Relaxed crystal structures

ZnP4O11 (P21/c), relaxed in r2SCAN:
{"group": "P2_1/c", "cell": {"a": 5.324, "b": 22.293, "c": 7.447, "beta": 110.27}, "sites": [["Zn", "4e", 0.0061, 0.114, 0.3691], ["P", "4e", 0.3055, 0.0719, 0.8103], ["P", "4e", 0.3216, 0.6786, 0.5549], ["P", "4e", 0.387, 0.6951, 0.9685], ["P", "4e", 0.3985, 0.0357, 0.2054], ["O", "4e", 0.0704, 0.0753, 0.6364], ["O", "4e", 0.0851, 0.6554, 0.4037], ["O", "4e", 0.173, 0.684, 0.0478], ["O", "4e", 0.2125, 0.0446, 0.3097], ["O", "4e", 0.2277, 0.0458, 0.9784], ["O", "4e", 0.2505, 0.6941, 0.736], ["O", "4e", 0.3427, 0.5666, 0.2513], ["O", "4e", 0.3626, 0.1608, 0.4773], ["O", "4e", 0.4264, 0.136, 0.8799], ["O", "4e", 0.4456, 0.5366, 0.7014], ["O", "4e", 0.4631, 0.7342, 0.5026]]}

Ca10O(PO4)6 (P-6), relaxed in r2SCAN:
{"group": "P-6", "cell": {"a": 9.462, "c": 6.844}, "sites": [["Ca", "2h", "1/3", "2/3", 0.2443], ["Ca", "2i", "2/3", "1/3", 0.247], ["Ca", "3j", 0.2303, 1.0049, 0], ["Ca", "3k", 0.7287, 0.0074, 0.5], ["P", "3j", 0.4127, 0.3809, 0], ["P", "3k", 0.6137, 0.6441, 0.5], ["O", "3j", 0.3431, 0.4966, 0], ["O", "3k", 0.6749, 0.5207, 0.5], ["O", "3j", 0.6009, 0.4748, 0], ["O", "3k", 0.4239, 0.5502, 0.5], ["O", "6l", 0.3576, 0.2716, 0.1831], ["O", "6l", 0.6738, 0.7577, 0.3213], ["O", "1a", 0, 0, 0]]}

Na3PO4 (Cc), relaxed in r2SCAN:
{"group": "Cc", "cell": {"a": 8.073, "b": 7.609, "c": 6.573, "beta": 88.2}, "sites": [["Na", "4a", 0, 0.7427, 0.18], ["Na", "4a", 0.299, 0.481, -0.0886], ["Na", "4a", -0.2161, 0.4759, 0.0097], ["P", "4a", 0.0445, 0.2383, 0.1904], ["O", "4a", 0.05, 0.3598, 0.0026], ["O", "4a", 0.0127, 0.0442, 0.1282], ["O", "4a", 0.2133, 0.2474, 0.297], ["O", "4a", -0.0994, 0.2967, 0.3357]]}
